Relaxed crystal structures

Nb4SiC2 (P63/mmc), relaxed in r2SCAN:
{"group": "P6_3/mmc", "cell": {"a": 3.18, "c": 22.452}, "sites": [["Nb", "4f", "1/3", "2/3", 0.0566], ["Nb", "4e", 0, 0, 0.1638], ["Si", "2c", "1/3", "2/3", 0.25], ["C", "4f", "2/3", "1/3", 0.1095]]}
